Relaxed surfaces of TiMgPt2 (Pmmn)

Miller indices refer to the conventional cell with roughly a = 5.7 Å, b = 4.6 Å, c = 4.7 Å. A slab's termination, or an adsorbate's site, needn't be the most stable one. Unless it was free, the lattice is the bulk crystal's, which may come from another functional.

A (010) slab (6 Mg, 12 Pt and 6 Ti atoms), relaxed in r2SCAN:
24
Lattice="4.6895 0 0 0 5.7278 0 0 0 26.2245" pbc="T T F"
Mg 3.675 2.864 7.041
Pt 1.327 1.427 7.449
Pt 1.327 4.301 7.449
Ti 3.668 0 7.553
Ti 1.413 2.864 9.574
Mg 1.377 0 9.683
Pt 3.738 1.465 9.663
Pt 3.738 4.262 9.663
Pt 0.947 1.444 11.928
Pt 0.947 4.284 11.928
Ti 3.339 0 11.968
Mg 3.313 2.864 12.02
Mg 1.376 0 14.205
Pt 3.743 1.42 14.297
Ti 1.35 2.864 14.256
Pt 3.743 4.308 14.297
Mg 3.313 2.864 16.542
Pt 0.951 1.398 16.562
Pt 0.951 4.329 16.562
Ti 3.277 0 16.651
Ti 1.022 2.864 18.671
Pt 3.363 1.437 18.775
Pt 3.363 4.291 18.775
Mg 1.014 0 19.184

A (211) slab (10 Mg, 20 Pt and 10 Ti atoms), relaxed in r2SCAN with the first 8 atoms held:
40
Lattice="6.5758 0 0 -0.1127 8.7199 0 0 0 23.5576" pbc="T T F"
Pt 4.017 1.725 11.672
Mg 2.371 3.886 11.69
Pt 0.672 6.087 11.674
Ti 5.569 8.271 11.669
Pt 1.056 1.484 11.886
Ti 5.966 3.658 11.889
Pt 4.288 5.842 11.883
Mg 2.589 8.043 11.867
Mg 2.396 8.318 7.13
Mg 2.493 3.911 7.169
Ti 5.726 3.947 7.488
Pt 4.293 1.745 7.61
Pt 0.7 1.763 7.566
Pt 0.72 6.113 7.613
Pt 4.175 6.104 7.566
Ti 5.742 8.274 7.575
Ti 2.463 1.778 9.457
Ti 2.484 6.053 9.522
Pt 3.931 8.311 9.546
Pt 0.814 3.939 9.551
Mg 5.673 6.106 9.644
Pt 0.898 8.262 9.649
Mg 5.855 1.702 9.72
Pt 4.155 3.878 9.655
Mg 5.793 1.507 13.838
Pt 4.062 3.667 13.909
Mg 5.863 5.823 13.914
Pt 0.805 8.051 13.902
Pt 1.029 3.618 14.011
Ti 2.476 5.876 14.035
Pt 4.146 7.99 14.007
Ti 2.609 1.431 14.1
Pt 0.78 1.464 15.948
Pt 4.24 5.816 15.945
Pt 4.373 1.446 15.992
Ti 5.794 3.655 15.982
Pt 0.785 5.825 15.992
Ti 5.81 7.982 16.07
Mg 2.564 3.611 16.427
Mg 2.467 8.019 16.389
